Relaxed structures: Pm-3m TlCl(110) on P21/c La2SiO5(010)

9 cells of TlCl(110) on 3 of La2SiO5(010), with [1-12] along [101]; the film is strained by +4.8% and −3.8% in the plane and +0.2% along its normal. The learned potential PET-MAD placed the film on the substrate, for up to three pairs of terminations. DFT then relaxed up to 6 Å on each side of the interface, with the rest of the substrate held and the rest of the film rigid, and the same atoms of each slab alone.

The interface (63 Cl, 60 La, 150 O, 30 Si and 63 Tl atoms), relaxed in r2SCAN+rVV10:
366
Lattice="4.0497 8.7938 0 -16.9854 8.7938 0 0 0 50.4" pbc="T T F"
O -0.281 3.738 6.742
O -10.254 12.532 6.742
O -3.242 12.532 6.742
O -0.182 1.078 7.529
O -12.997 7.808 7.539
O -5.986 7.808 7.539
O 1.026 7.808 7.539
O -10.156 9.871 7.529
O -3.144 9.871 7.529
La -15.125 8.633 7.586
La -8.114 8.633 7.586
La -1.102 8.633 7.586
La -6.093 5.48 7.79
La 0.918 5.48 7.79
La -9.056 14.274 7.79
Si -0.38 2.646 7.897
Si -10.353 11.44 7.897
Si -3.342 11.44 7.897
O -8.259 6.298 7.974
O -1.247 6.297 7.974
O -11.221 15.091 7.974
O -3.746 5.423 8.327
O -13.719 14.217 8.327
O -6.708 14.217 8.327
O -1.72 2.622 8.896
O -11.694 11.416 8.896
O -4.682 11.416 8.896
O 0.806 3.132 8.955
Si -9.469 6.111 9.044
Si -2.457 6.111 9.044
O -9.168 11.926 8.955
O -2.156 11.926 8.955
Si -12.431 14.904 9.044
La -11.827 8.936 9.222
La -4.815 8.936 9.222
La 2.197 8.936 9.222
O -14.19 9.734 9.343
O -7.178 9.734 9.343
O -0.166 9.734 9.343
O -9.674 7.703 9.457
O -2.663 7.703 9.457
O -12.636 16.497 9.457
La -3.915 3.392 9.736
La -13.889 12.186 9.736
La -6.877 12.186 9.736
O -9.116 5.214 10.344
O -2.104 5.214 10.344
O -12.078 14.008 10.344
O -5.683 5.254 10.38
O 1.329 5.254 10.38
O -8.645 14.048 10.38
La -0.475 3.397 11.102
La -10.449 12.191 11.102
La -3.437 12.191 11.102
O -13.076 7.767 11.239
O -6.064 7.767 11.239
O 0.948 7.767 11.239
O -0.666 0.999 11.263
La -15.411 8.869 11.287
La -8.399 8.869 11.287
La -1.387 8.869 11.287
O -10.639 9.793 11.263
O -3.628 9.793 11.263
Si -5.89 6.204 11.66
Si 1.122 6.204 11.66
O -15.268 11.365 11.715
O -8.256 11.365 11.715
O -1.245 11.365 11.715
Si -8.852 14.997 11.66
O -2.82 3.191 11.979
O -12.793 11.985 11.979
O -5.782 11.985 11.979
O -7.142 5.589 12.519
O -0.131 5.589 12.519
O -10.104 14.383 12.519
Si -4.097 2.626 12.823
O -11.675 6.218 12.768
O -4.664 6.218 12.768
O 2.348 6.218 12.768
Si -14.071 11.42 12.823
Si -7.059 11.42 12.823
O -9.314 7.8 13.186
O -2.303 7.8 13.186
La -11.579 8.693 13.173
La -4.567 8.693 13.173
La 2.444 8.692 13.173
O -13.874 9.844 13.231
O -6.862 9.844 13.231
O 0.149 9.844 13.231
O -12.276 16.594 13.186
La -9.478 5.372 13.393
La -2.466 5.372 13.393
La -12.44 14.166 13.393
O -4.335 3.582 14.094
O -0.83 3.582 14.133
O -14.309 12.375 14.094
O -10.803 12.375 14.133
O -7.297 12.375 14.094
O -3.792 12.375 14.133
La -5.972 5.372 14.834
La 1.04 5.372 14.834
La -8.934 14.166 14.834
O -0.394 1.05 14.995
O -12.82 7.8 15.04
O -5.808 7.8 15.04
O 1.203 7.8 15.04
O -10.368 9.844 14.995
O -3.356 9.844 14.995
La -15.085 8.693 15.054
La -8.073 8.693 15.054
La -1.062 8.693 15.054
Si -0.591 2.627 15.404
Si -10.565 11.42 15.404
Si -3.553 11.42 15.404
O -8.17 6.218 15.458
O -1.158 6.218 15.458
O -11.132 15.012 15.458
O -10.648 5.589 15.708
O -3.636 5.59 15.708
O -13.61 14.383 15.708
O 0.674 3.204 16.269
O -9.299 11.998 16.269
O -2.288 11.998 16.269
O -1.804 2.575 16.519
O -11.778 11.369 16.519
O -4.766 11.369 16.519
Si -9.383 6.167 16.573
Si -2.371 6.167 16.573
Si -12.345 14.961 16.573
La -11.874 8.895 16.924
La -4.862 8.895 16.924
La 2.149 8.895 16.924
O -14.139 9.788 16.937
O -7.127 9.788 16.937
O -0.116 9.788 16.937
O -9.579 7.744 16.982
O -2.568 7.744 16.982
O -12.541 16.538 16.982
La -4.002 3.422 17.143
La -13.975 12.216 17.143
La -6.964 12.216 17.143
O -9.144 5.212 17.845
O -2.132 5.212 17.845
O -12.106 14.006 17.845
O -5.638 5.212 17.884
O 1.373 5.212 17.884
O -8.6 14.006 17.884
La -0.496 3.422 18.585
La -10.47 12.216 18.585
La -3.458 12.216 18.585
O -13.085 7.744 18.746
O -6.073 7.744 18.746
O 0.938 7.744 18.746
O -0.659 0.994 18.791
La -15.38 8.895 18.804
La -8.368 8.895 18.804
La -1.357 8.895 18.804
O -10.633 9.788 18.791
O -3.622 9.788 18.791
Si -5.877 6.167 19.155
Si 1.135 6.167 19.155
O -15.284 11.369 19.209
O -8.272 11.369 19.209
O -1.26 11.369 19.209
Si -8.839 14.961 19.155
O -2.831 3.204 19.459
O -12.805 11.998 19.459
O -5.793 11.998 19.459
O -7.148 5.593 20.012
O -0.132 5.578 20.014
O -10.12 14.417 20
Si -4.091 2.595 20.321
O -11.682 6.217 20.266
O -4.674 6.214 20.27
O 2.344 6.221 20.263
Si -14.066 11.405 20.325
Si -7.052 11.394 20.323
O -9.311 7.783 20.696
O -2.313 7.793 20.691
La -11.562 8.724 20.677
La -4.554 8.711 20.683
La 2.464 8.707 20.687
O -13.881 9.834 20.742
O -6.871 9.824 20.741
O 0.143 9.819 20.732
O -12.266 16.6 20.708
La -9.495 5.369 20.877
La -2.475 5.37 20.864
La -12.454 14.173 20.863
O -10.736 12.344 21.491
O -4.319 3.517 21.623
O -7.248 12.332 21.616
O -14.294 12.352 21.605
O -3.787 12.363 21.643
O -0.865 3.553 21.703
La -6.022 5.398 22.29
La 0.998 5.377 22.309
La -8.986 14.19 22.257
O -0.314 1.038 22.535
O 1.205 7.815 22.526
O -10.231 9.861 22.491
O -3.281 9.866 22.544
O -5.781 7.836 22.558
O -12.774 7.88 22.574
La -8.093 8.631 22.644
La -1.085 8.627 22.645
La -15.083 8.679 22.653
Si -10.514 11.458 22.826
Si -3.517 11.448 22.943
Si -0.529 2.613 22.975
O -8.244 6.171 23.005
O -1.224 6.171 22.969
O -11.158 14.992 22.968
O -10.747 5.61 23.124
O -3.707 5.586 23.087
O -13.652 14.423 23.107
O -9.273 12.148 23.639
O 0.761 3.264 23.747
O -11.867 11.293 23.722
O -6.313 3.327 23.768
Si -2.484 6.142 24.03
O -4.761 11.304 24.003
Si -12.41 14.937 24.044
O -1.726 2.444 24.08
Si -9.517 6.153 24.061
La -3.909 3.242 24.279
La -6.981 12.058 24.341
La 2.174 8.77 24.408
La -11.808 8.935 24.375
La -4.792 8.861 24.411
O -0.02 9.718 24.433
La -13.902 12.113 24.402
O -9.676 7.707 24.52
O -2.67 7.69 24.477
O -7.046 9.709 24.494
O -12.572 16.499 24.501
O -14.045 9.719 24.563
O -12.319 13.858 25.229
O -9.457 5.097 25.282
O -2.428 5.09 25.257
Cl 1.131 6.173 25.414
Cl -5.863 6.265 25.484
Cl -8.787 15.195 25.685
Tl -3.486 12.504 26.227
Tl -0.529 3.728 26.376
Tl -15.345 8.656 26.506
Cl -10.242 10.594 26.468
Tl -7.912 8.695 26.561
Tl -0.87 8.751 26.721
Cl -4.383 3.066 27.111
Cl -4.021 9.328 27.202
Cl 2.553 9.381 27.182
Cl -6.987 11.779 27.203
Tl -11.067 13.546 27.173
Tl -3.513 5.976 27.313
Cl -14.328 11.876 27.274
Tl -10.441 5.884 27.447
Tl -12.369 9.611 28.063
Tl -8.727 10.756 29.714
Cl -0.644 6.06 29.792
Tl -4.003 11.303 29.764
Tl 2.114 4.636 29.929
Tl -3.065 3.474 30.006
Cl -5.737 5.119 30.027
Tl 1.69 8.46 29.966
Cl -11.915 11.74 30.017
Cl -12.414 15.788 29.97
Cl -0.094 2.252 30.132
Cl -6.285 9.048 30.11
Cl -1.177 9.938 30.119
Tl -3.394 7.609 30.235
Cl -11.331 7.939 30.201
Tl -8.382 6.638 30.255
Tl -14.654 9.522 30.28
Cl -6.737 13.017 30.295
Tl -9.606 14.43 30.27
Cl -2.639 1.685 32.748
Tl -5.47 3.151 32.748
Tl -0.346 4.128 32.748
Cl -8.301 4.616 32.748
Cl -3.177 5.594 32.748
Tl -11.132 6.082 32.748
Cl 1.948 6.571 32.748
Tl -6.008 7.059 32.748
Cl -13.963 7.548 32.748
Tl -0.883 8.036 32.748
Cl -8.838 8.525 32.748
Tl -16.794 9.013 32.748
Cl -3.714 9.502 32.748
Tl -11.669 9.991 32.748
Tl -6.545 10.968 32.748
Cl -14.5 11.456 32.748
Cl -9.376 12.433 32.748
Tl -12.207 13.899 32.748
Cl -0.077 2.174 35.437
Tl -2.908 3.639 35.437
Cl -5.739 5.105 35.437
Cl -0.615 6.082 35.437
Tl -8.57 6.571 35.437
Tl -3.445 7.548 35.437
Cl -11.401 8.036 35.437
Tl 1.679 8.525 35.437
Cl -6.276 9.013 35.437
Tl -14.232 9.502 35.437
Cl -1.152 9.99 35.437
Tl -9.107 10.479 35.437
Tl -3.983 11.456 35.437
Cl -11.938 11.945 35.437
Cl -6.814 12.922 35.437
Tl -14.769 13.41 35.437
Tl -9.644 14.387 35.437
Cl -12.475 15.853 35.437
Cl -2.639 1.685 38.126
Tl -5.47 3.151 38.126
Tl -0.346 4.128 38.126
Cl -8.301 4.616 38.126
Cl -3.177 5.594 38.126
Tl -11.132 6.082 38.126
Cl 1.948 6.571 38.126
Tl -6.008 7.059 38.126
Cl -13.963 7.548 38.126
Tl -0.883 8.036 38.126
Cl -8.838 8.525 38.126
Tl -16.794 9.013 38.126
Cl -3.714 9.502 38.126
Tl -11.669 9.991 38.126
Tl -6.545 10.968 38.126
Cl -14.5 11.456 38.126
Cl -9.376 12.433 38.126
Tl -12.207 13.899 38.126
Cl -0.081 2.177 40.888
Tl -2.907 3.645 40.851
Cl -5.743 5.109 40.888
Cl -0.619 6.086 40.888
Tl -8.569 6.576 40.851
Tl -3.445 7.553 40.851
Cl -11.405 8.04 40.888
Tl 1.68 8.53 40.851
Cl -6.28 9.017 40.888
Tl -14.231 9.508 40.851
Cl -1.156 9.994 40.888
Tl -9.106 10.485 40.851
Tl -3.982 11.462 40.851
Cl -11.942 11.948 40.888
Cl -6.818 12.925 40.888
Tl -14.768 13.416 40.851
Tl -9.644 14.393 40.851
Cl -12.479 15.856 40.888
Cl -2.651 1.692 43.495
Tl -5.472 3.161 43.537
Tl -0.348 4.138 43.537
Cl -8.312 4.623 43.495
Cl -3.188 5.6 43.495
Tl -11.134 6.092 43.537
Cl 1.936 6.577 43.495
Tl -6.01 7.069 43.537
Cl -13.974 7.554 43.495
Tl -0.885 8.047 43.537
Cl -8.85 8.531 43.495
Tl -16.796 9.024 43.537
Cl -3.725 9.508 43.495
Tl -11.671 10.001 43.537
Tl -6.547 10.978 43.537
Cl -14.512 11.463 43.495
Cl -9.387 12.44 43.495
Tl -12.209 13.909 43.537

The strained slab of Pm-3m TlCl(110) alone (63 Cl and 63 Tl atoms), relaxed in r2SCAN+rVV10:
126
Lattice="4.0497 8.7938 0 -16.9854 8.7938 0 0 0 30.24" pbc="T T F"
Tl 0.224 0.522 7.056
Cl -2.671 1.789 7.079
Tl -5.446 3.446 7.057
Tl -0.32 4.424 7.057
Cl -8.332 4.722 7.076
Cl -3.209 5.696 7.076
Tl -11.105 6.382 7.056
Cl 1.917 6.674 7.078
Tl -5.979 7.357 7.057
Cl -13.996 7.654 7.077
Tl -0.857 8.332 7.056
Cl -8.868 8.633 7.078
Cl -3.747 9.606 7.077
Tl -11.639 10.29 7.056
Tl -6.521 11.266 7.057
Cl -14.53 11.561 7.076
Cl -9.407 12.541 7.074
Tl -12.179 14.199 7.055
Cl -0.026 2.111 9.71
Tl -2.839 3.427 9.731
Cl -5.688 5.04 9.711
Cl -0.562 6.018 9.71
Tl -8.499 6.354 9.731
Tl -3.376 7.333 9.731
Cl -11.347 7.973 9.711
Tl 1.75 8.314 9.729
Cl -6.225 8.946 9.711
Tl -14.161 9.291 9.732
Cl -1.1 9.927 9.711
Tl -9.037 10.265 9.734
Tl -3.915 11.24 9.73
Cl -11.884 11.881 9.709
Cl -6.763 12.858 9.71
Tl -14.698 13.2 9.73
Tl -9.576 14.176 9.731
Cl -12.423 15.789 9.71
Cl -2.606 1.681 12.461
Tl -5.437 3.146 12.461
Tl -0.312 4.124 12.461
Cl -8.268 4.612 12.461
Cl -3.143 5.589 12.461
Tl -11.099 6.078 12.461
Cl 1.981 6.566 12.461
Tl -5.974 7.055 12.461
Cl -13.929 7.543 12.461
Tl -0.85 8.032 12.461
Cl -8.805 8.521 12.461
Tl -16.76 9.009 12.461
Cl -3.681 9.498 12.461
Tl -11.636 9.986 12.461
Tl -6.511 10.963 12.461
Cl -14.467 11.452 12.461
Cl -9.342 12.429 12.461
Tl -12.173 13.894 12.461
Cl -0.044 2.169 15.15
Tl -2.875 3.635 15.15
Cl -5.705 5.101 15.15
Cl -0.581 6.078 15.15
Tl -8.536 6.566 15.15
Tl -3.412 7.543 15.15
Cl -11.367 8.032 15.15
Tl 1.712 8.521 15.15
Cl -6.243 9.009 15.15
Tl -14.198 9.498 15.15
Cl -1.118 9.986 15.15
Tl -9.074 10.475 15.15
Tl -3.949 11.452 15.15
Cl -11.905 11.94 15.15
Cl -6.78 12.917 15.15
Tl -14.735 13.406 15.15
Tl -9.611 14.383 15.15
Cl -12.442 15.849 15.15
Cl -2.606 1.681 17.839
Tl -5.437 3.146 17.839
Tl -0.312 4.124 17.839
Cl -8.268 4.612 17.839
Cl -3.143 5.589 17.839
Tl -11.099 6.078 17.839
Cl 1.981 6.566 17.839
Tl -5.974 7.055 17.839
Cl -13.929 7.543 17.839
Tl -0.85 8.032 17.839
Cl -8.805 8.521 17.839
Tl -16.76 9.009 17.839
Cl -3.681 9.498 17.839
Tl -11.636 9.986 17.839
Tl -6.511 10.963 17.839
Cl -14.467 11.452 17.839
Cl -9.342 12.429 17.839
Tl -12.173 13.894 17.839
Cl -0.048 2.173 20.6
Tl -2.874 3.641 20.563
Cl -5.71 5.104 20.6
Cl -0.585 6.081 20.6
Tl -8.536 6.572 20.563
Tl -3.411 7.549 20.563
Cl -11.371 8.035 20.6
Tl 1.713 8.526 20.563
Cl -6.247 9.012 20.6
Tl -14.197 9.503 20.563
Cl -1.123 9.989 20.6
Tl -9.073 10.48 20.563
Tl -3.949 11.457 20.563
Cl -11.909 11.944 20.6
Cl -6.784 12.921 20.6
Tl -14.735 13.412 20.563
Tl -9.611 14.389 20.563
Cl -12.446 15.852 20.6
Cl -2.617 1.687 23.208
Tl -5.439 3.157 23.249
Tl -0.314 4.134 23.249
Cl -8.279 4.619 23.208
Cl -3.155 5.596 23.208
Tl -11.101 6.088 23.249
Cl 1.97 6.573 23.208
Tl -5.976 7.065 23.249
Cl -13.941 7.55 23.208
Tl -0.852 8.042 23.249
Cl -8.816 8.527 23.208
Tl -16.762 9.019 23.249
Cl -3.692 9.504 23.208
Tl -11.638 9.996 23.249
Tl -6.514 10.973 23.249
Cl -14.478 11.458 23.208
Cl -9.354 12.435 23.208
Tl -12.175 13.905 23.249
